Relaxed structures from a DFT study of Tl on In's site at the I1 stacking fault on (0001) in InN (P63mc)

They can include metastable forms and reference structures, such as a clean host or a free molecule. Learned potentials proposed many of the starting structures, and made any amorphous part.

A guest at one site (In107N108Tl), relaxed in r2SCAN:
216
Lattice="10.6427 -6.1446 0 0 12.2892 0 -1.7738 1.0241 25.7689" pbc="T T T"
In 3.547 -0.016 0.006
In 1.76 3.08 0.006
In 5.334 3.08 0.006
N 8.868 -3.072 2.162
N 0 0 2.163
N 3.547 -0.007 2.174
N 7.095 0 2.163
N 1.768 3.075 2.173
N 5.327 3.075 2.174
N 8.869 3.072 2.162
N -0.001 6.145 2.162
N 3.547 6.144 2.163
N 7.095 6.145 2.162
N 1.773 9.216 2.162
N 5.321 9.216 2.162
In 3.547 2.048 2.848
In 7.095 -4.097 2.855
In 5.323 -1.027 2.859
In 8.869 -1.025 2.855
In -0.003 2.047 2.859
In 7.098 2.047 2.859
In 1.773 5.123 2.859
In 5.322 5.123 2.859
In 8.868 5.12 2.855
In 0 8.192 2.855
In 3.547 8.193 2.855
In 1.771 11.262 2.859
N 7.095 -4.097 5.024
N 5.322 -1.025 5.027
N 8.869 -1.025 5.024
N -0.002 2.047 5.027
N 3.547 2.048 5.02
N 7.096 2.047 5.027
N 1.773 5.122 5.027
N 5.321 5.122 5.027
N 8.868 5.12 5.024
N 0 8.192 5.024
N 3.547 8.193 5.024
N 1.772 11.264 5.027
In 8.868 -3.072 5.716
In 3.547 0 5.713
In 7.096 -0.001 5.717
In 1.774 3.071 5.713
In 5.32 3.071 5.713
In 8.869 3.072 5.716
In -0.001 6.145 5.716
In 3.547 6.145 5.717
In 7.095 6.145 5.716
In 1.773 9.216 5.716
In 5.321 9.216 5.716
In -0.001 12.288 5.717
N 5.321 -3.073 7.885
N 8.868 -3.073 7.885
N -0.001 0 7.885
N 3.547 0 7.883
N 7.095 -0.001 7.885
N 1.774 3.072 7.883
N 5.321 3.072 7.883
N 8.869 3.072 7.885
N -0.001 6.144 7.885
N 3.547 6.144 7.885
N 7.095 6.144 7.885
N 1.773 9.216 7.885
In 7.095 -4.097 8.576
In 1.774 -1.024 8.575
In 5.321 -1.024 8.575
In 8.869 -1.025 8.576
In 0 2.048 8.575
In 3.547 2.048 8.575
In 7.094 2.048 8.575
In 1.773 5.12 8.575
In 5.321 5.12 8.575
In 8.869 5.12 8.576
In 0 8.192 8.576
In 3.547 8.192 8.576
N 7.095 -4.097 10.744
N 1.774 -1.024 10.743
N 5.321 -1.024 10.743
N 8.869 -1.025 10.744
N 0 2.048 10.744
N 3.547 2.048 10.744
N 7.095 2.048 10.743
N 1.774 5.12 10.744
N 5.321 5.12 10.743
N 8.869 5.12 10.744
N 0 8.192 10.744
N 3.547 8.192 10.744
In 5.321 -3.072 11.438
In 8.869 -3.073 11.439
In 0 0 11.438
In 3.547 0 11.438
In 7.095 0 11.437
In 1.774 3.072 11.439
In 5.321 3.072 11.438
In 8.868 3.072 11.438
In 0 6.144 11.439
In 3.547 6.144 11.438
In 7.095 6.144 11.437
In 1.773 9.217 11.437
N 5.321 -3.073 13.612
N 8.869 -3.072 13.614
N 0 -0.001 13.613
N 3.547 -0.001 13.613
N 7.095 0 13.611
N 1.773 3.072 13.614
N 5.321 3.072 13.613
N 8.868 3.072 13.612
N -0.001 6.144 13.614
N 3.548 6.144 13.613
N 7.095 6.144 13.612
N 1.773 9.217 13.612
In 7.094 -2.048 14.31
In 1.773 1.023 14.311
In 5.321 1.023 14.309
In 8.868 1.024 14.31
In -0.001 4.096 14.311
In 3.547 4.096 14.311
In 7.095 4.096 14.31
In 1.773 7.169 14.309
In 5.322 7.169 14.31
In 8.868 7.168 14.309
In 0 10.24 14.31
In 3.547 10.24 14.31
N 7.093 -2.048 16.478
N 1.773 1.023 16.481
N 5.322 1.023 16.477
N 8.867 1.024 16.478
N -0.001 4.096 16.481
N 3.548 4.096 16.481
N 7.096 4.097 16.478
N 1.773 7.17 16.477
N 5.322 7.169 16.478
N 8.867 7.167 16.477
N 0 10.239 16.478
N 3.547 10.239 16.478
In 5.321 -3.073 17.171
In 8.866 -3.074 17.167
In 3.55 -0.002 17.167
In 7.095 -0.001 17.172
In 1.773 3.072 17.17
In 5.324 3.071 17.167
In 8.868 3.072 17.171
In -0.001 6.147 17.167
In 3.547 6.147 17.167
In 7.094 6.144 17.172
In 1.773 9.217 17.172
In -0.003 12.287 17.167
N 5.321 -3.073 19.34
N 8.864 -3.075 19.335
N 3.552 -0.003 19.335
N 7.096 -0.001 19.342
N 1.774 3.072 19.342
N 5.326 3.069 19.335
N 8.869 3.072 19.34
N 0 6.15 19.335
N 3.547 6.15 19.335
N 7.094 6.144 19.342
N 1.773 9.217 19.342
N -0.005 12.286 19.335
In 8.868 -5.121 20.033
In 3.548 -2.049 20.033
In 7.094 -2.049 20.033
In 1.773 1.017 20.016
In 5.321 1.024 20.033
In 8.868 1.025 20.033
In -0.006 4.099 20.016
In 3.553 4.099 20.016
In 7.096 4.096 20.033
In 1.773 7.169 20.033
In 5.321 7.169 20.033
In -0.001 10.24 20.033
N 8.868 -5.121 22.204
N 7.086 -2.046 22.203
N 1.773 0.949 22.177
N 5.321 1.024 22.204
N 8.861 1.03 22.203
N -0.065 4.134 22.177
N 3.612 4.134 22.177
N 7.104 4.099 22.203
N 1.773 7.168 22.204
N 5.328 7.175 22.203
N -0.002 10.231 22.203
N 3.549 10.231 22.203
In 5.321 -3.073 22.899
In 8.852 -3.075 22.9
In 3.558 -0.013 22.9
In 7.095 -0.001 22.897
Tl 1.774 3.072 22.901
In 5.338 3.07 22.9
In 8.869 3.072 22.899
In 7.094 6.144 22.897
In -0.006 6.16 22.9
In 3.553 6.16 22.9
In 1.773 9.217 22.897
In -0.011 12.276 22.9
N 5.321 -3.073 25.069
N 8.866 -3.072 25.069
N 3.548 -0.003 25.069
N 7.094 0 25.068
N 5.324 3.072 25.069
N 8.869 3.072 25.069
N -0.002 6.146 25.069
N 3.549 6.146 25.069
N 7.096 6.145 25.068
N 1.774 9.215 25.068
N -0.001 12.287 25.069
N 1.774 3.072 25.155
In 7.092 -2.047 25.762
In -1.773 1.024 25.762
In 5.32 1.024 25.762
In 8.866 1.025 25.762
In 7.097 4.097 25.762
In 1.773 7.168 25.762
In 5.323 7.17 25.762
In 0 10.238 25.762
In 3.547 10.238 25.762

A guest at one site (In107N108Tl), relaxed in r2SCAN:
216
Lattice="10.6427 -6.1446 0 0 12.2892 0 -1.7738 1.0241 25.7689" pbc="T T T"
N 5.322 -3.073 2.16
N 8.867 -3.07 2.161
N 0 0 2.248
N 3.55 0 2.161
N 7.095 0 2.161
N 1.775 3.074 2.161
N 5.32 3.071 2.16
N 8.867 3.07 2.161
N 0 6.145 2.16
N 3.547 6.144 2.161
N 7.092 6.144 2.161
N 1.775 9.214 2.161
In 7.096 -4.097 2.855
In 1.787 -1.032 2.867
In 5.324 -1.026 2.854
In 8.869 -1.022 2.854
In 3.547 2.048 2.855
In 7.092 2.047 2.854
In 0 2.063 2.867
In 1.774 5.123 2.854
In 5.319 5.119 2.854
In 8.855 5.113 2.867
In 0 8.193 2.855
In 3.55 8.191 2.854
N 7.095 -4.097 5.024
N 1.779 -1.027 5.035
N 5.322 -1.025 5.024
N 8.869 -1.023 5.024
N 3.547 2.048 5.024
N 7.094 2.047 5.024
N 0 2.054 5.035
N 1.774 5.121 5.024
N 5.32 5.12 5.024
N 8.863 5.117 5.035
N 0 8.193 5.024
N 3.548 8.192 5.024
In 5.321 -3.072 5.716
In 8.866 -3.07 5.72
In 0 0 5.709
In 3.55 0.001 5.72
In 7.095 0 5.716
In 1.776 3.074 5.72
In 5.321 3.072 5.716
In 8.868 3.069 5.72
In 0 6.144 5.716
In 3.547 6.144 5.716
In 7.092 6.145 5.72
In 1.774 9.213 5.72
N 5.321 -3.072 7.885
N 8.867 -3.072 7.888
N 0 0 7.881
N 3.549 0 7.888
N 7.095 0 7.885
N 1.775 3.073 7.888
N 5.321 3.072 7.885
N 8.869 3.071 7.888
N 0 6.144 7.885
N 3.547 6.144 7.885
N 7.094 6.145 7.888
N 1.774 9.215 7.888
In 7.094 -4.096 8.579
In 1.773 -1.024 8.574
In 5.322 -1.025 8.578
In 8.869 -1.024 8.578
In 0 2.047 8.575
In 3.548 2.049 8.578
In 7.094 2.048 8.578
In 1.774 5.121 8.578
In 5.321 5.12 8.578
In 8.869 5.121 8.575
In 0 8.192 8.578
In 3.548 8.192 8.578
N 7.095 -4.096 10.746
N 1.773 -1.024 10.744
N 5.321 -1.025 10.746
N 8.869 -1.024 10.746
N 0 2.048 10.744
N 3.548 2.048 10.746
N 7.095 2.048 10.746
N 1.774 5.121 10.746
N 5.321 5.12 10.746
N 8.869 5.12 10.744
N 0 8.192 10.746
N 3.548 8.193 10.746
In 5.321 -3.073 11.441
In 8.869 -3.073 11.439
In 0 0 11.439
In 3.547 0 11.439
In 7.095 0 11.44
In 1.773 3.072 11.439
In 5.321 3.072 11.44
In 8.869 3.073 11.439
In 0 6.144 11.44
In 3.547 6.144 11.44
In 7.095 6.144 11.439
In 1.774 9.217 11.439
N 5.321 -3.073 13.615
N 8.869 -3.073 13.614
N -0.001 0 13.614
N 3.547 0 13.614
N 7.095 -0.001 13.614
N 1.773 3.072 13.614
N 5.321 3.072 13.615
N 8.868 3.072 13.614
N 0 6.144 13.615
N 3.547 6.145 13.614
N 7.095 6.144 13.614
N 1.773 9.217 13.614
In 8.869 -5.121 14.312
In 3.547 -2.048 14.311
In 7.095 -2.049 14.312
In 1.773 1.024 14.311
In 5.321 1.024 14.311
In 8.868 1.024 14.311
In -0.001 4.096 14.312
In 3.547 4.096 14.311
In 7.095 4.096 14.312
In 1.773 7.169 14.311
In 5.321 7.168 14.312
In 0 10.241 14.311
N 8.868 -5.121 16.481
N 3.547 -2.048 16.479
N 7.095 -2.048 16.481
N 1.773 1.023 16.48
N 5.321 1.024 16.479
N 8.868 1.024 16.479
N -0.001 4.096 16.48
N 3.547 4.096 16.479
N 7.094 4.096 16.48
N 1.773 7.168 16.479
N 5.321 7.168 16.48
N 0 10.241 16.48
In 5.32 -3.072 17.17
In 8.868 -3.072 17.172
In 0 0 17.172
In 3.548 -0.001 17.171
In 7.095 0 17.171
In 1.774 3.072 17.17
In 5.32 3.072 17.171
In 8.869 3.071 17.17
In -0.001 6.145 17.171
In 3.546 6.144 17.171
In 7.095 6.144 17.172
In 1.774 9.216 17.171
N 5.319 -3.072 19.338
N 8.869 -3.072 19.342
N 0 -0.001 19.342
N 3.548 -0.001 19.339
N 7.095 0.001 19.339
N 1.775 3.073 19.338
N 5.32 3.071 19.339
N 8.869 3.07 19.338
N -0.001 6.146 19.339
N 3.546 6.143 19.339
N 7.094 6.144 19.342
N 1.775 9.216 19.339
In 8.869 -5.121 20.031
In 3.547 -2.048 20.033
In 7.092 -2.047 20.028
In 1.776 1.025 20.028
In 5.321 1.024 20.032
In 8.868 1.023 20.033
In 0.002 4.098 20.028
In 3.547 4.096 20.033
In 7.095 4.093 20.028
In 1.773 7.168 20.032
In 5.318 7.17 20.028
In 0 10.238 20.028
N 8.869 -5.121 22.203
N 3.546 -2.048 22.203
N 7.09 -2.046 22.196
N 1.778 1.027 22.196
N 5.321 1.024 22.201
N 8.868 1.023 22.203
N 0.004 4.099 22.196
N 3.548 4.096 22.203
N 7.095 4.09 22.196
N 1.773 7.168 22.201
N 5.316 7.171 22.196
N -0.001 10.235 22.196
In 5.321 -3.072 22.894
In 8.869 -3.066 22.877
In 0.005 -0.004 22.878
In 3.548 0 22.894
In 7.094 0 22.894
In 1.774 3.072 22.894
In 5.321 3.071 22.894
In 8.869 3.072 22.894
In 0 6.145 22.894
In 3.546 6.145 22.894
In 7.089 6.141 22.878
In 1.774 9.216 22.894
N 8.869 -2.998 25.038
N 0.065 -0.038 25.038
N 7.03 6.107 25.038
N 5.321 -3.073 25.065
N 3.556 -0.003 25.064
N 7.093 0.009 25.064
N 1.773 3.072 25.066
N 5.314 3.066 25.064
N 8.869 3.072 25.066
N 3.538 6.141 25.064
N 0.002 6.154 25.064
N 1.781 9.21 25.064
In 3.547 -2.048 25.758
In 7.084 -2.035 25.761
Tl -1.774 1.024 25.762
In 1.79 1.026 25.761
In 5.321 1.024 25.76
In 8.869 1.023 25.758
In 0.01 4.109 25.761
In 3.548 4.096 25.758
In 7.089 4.081 25.761
In 1.773 7.168 25.76
In 5.304 7.171 25.761
In 0.006 10.225 25.761
